Relaxed surfaces of Ir2Sn4SiGe (P21)

Miller indices refer to the conventional cell with roughly a = 8.8 Å, b = 6.0 Å, c = 6.5 Å, beta = 104.2°. A slab's termination, or an adsorbate's site, needn't be the most stable one. Unless it was free, the lattice is the bulk crystal's, which may come from another functional.

A (100) slab with C added as an adsorbate (1 C, 2 Ge, 4 Ir, 2 Si and 8 Sn atoms), relaxed in RPBE with the first 8 atoms held:
17
Lattice="6.0768 0 0 0 6.6114 0 0 0 20.2533" pbc="T T F"
Sn 4.959 4.24 5.681
Sn 4.033 0.948 5.937
Sn 1.912 3.357 6.176
Sn 1.002 6.508 6.408
Ir 5.937 2.16 7.53
Ir 3.185 5.399 7.658
Si 4.29 3.514 8.567
Ge 5.062 0.084 8.75
Ge 2.006 2.21 8.957
Si 1.224 5.258 9.154
Ir 0.082 3.404 10.143
Ir 2.911 6.595 10.229
Sn 3.909 2.357 11.325
Sn 0.825 1.121 11.577
C 2.918 5.287 11.589
Sn 5.164 5.357 11.748
Sn 1.719 3.863 12.787

A (100) slab with C added as an adsorbate (1 C, 2 Ge, 4 Ir, 2 Si and 8 Sn atoms), relaxed in RPBE with the first 8 atoms held:
17
Lattice="6.0768 0 0 0 6.6114 0 0 0 20.2533" pbc="T T F"
Sn 4.959 4.24 5.681
Sn 4.033 0.948 5.937
Sn 1.912 3.357 6.176
Sn 1.002 6.508 6.408
Ir 5.937 2.16 7.53
Ir 3.185 5.399 7.658
Si 4.29 3.514 8.567
Ge 5.062 0.084 8.75
Ge 2.004 2.07 9.09
Si 1.262 5.387 9.152
Ir 0.139 3.513 10.047
Ir 2.979 6.592 10.269
Sn 4.514 1.998 11.401
Sn 5.209 5.457 11.773
Sn 2.077 3.714 11.902
C 3.023 5.67 12.158
Sn 1.547 0.641 12.658

A (100) slab (2 Ge, 4 Ir, 2 Si and 8 Sn atoms), relaxed in RPBE with the first 8 atoms held:
16
Lattice="6.0768 0 0 0 6.6114 0 0 0 20.2533" pbc="T T F"
Sn 4.959 4.24 5.681
Sn 4.033 0.948 5.937
Sn 1.912 3.357 6.176
Sn 1.002 6.508 6.408
Ir 5.937 2.16 7.53
Ir 3.185 5.399 7.658
Si 4.29 3.514 8.567
Ge 5.062 0.084 8.75
Ge 2.02 2.16 9.001
Si 1.263 5.344 9.198
Ir 0.141 3.462 10.094
Ir 2.906 0.093 10.227
Sn 4.025 2.361 11.343
Sn 4.954 5.5 11.583
Sn 0.98 1.303 11.802
Sn 1.919 4.633 12.091

A (100) slab with CH3 added as an adsorbate (1 C, 2 Ge, 3 H, 4 Ir, 2 Si and 8 Sn atoms), relaxed in RPBE with the first 8 atoms held:
20
Lattice="6.0768 0 0 0 6.6114 0 0 0 20.2533" pbc="T T F"
Sn 4.959 4.24 5.681
Sn 4.033 0.948 5.937
Sn 1.912 3.357 6.176
Sn 1.002 6.508 6.408
Ir 5.937 2.16 7.53
Ir 3.185 5.399 7.658
Si 4.29 3.514 8.567
Ge 5.062 0.084 8.75
Ge 2.031 2.13 8.971
Si 1.256 5.298 9.172
Ir 0.19 3.412 10.136
Ir 2.863 0.094 10.238
Sn 4.08 2.308 11.334
Sn 4.985 5.518 11.491
Sn 0.918 1.214 11.793
Sn 1.969 4.608 12.015
C 1.234 1.505 13.985
H 2.303 1.584 14.215
H 0.713 2.41 14.318
H 0.811 0.624 14.482
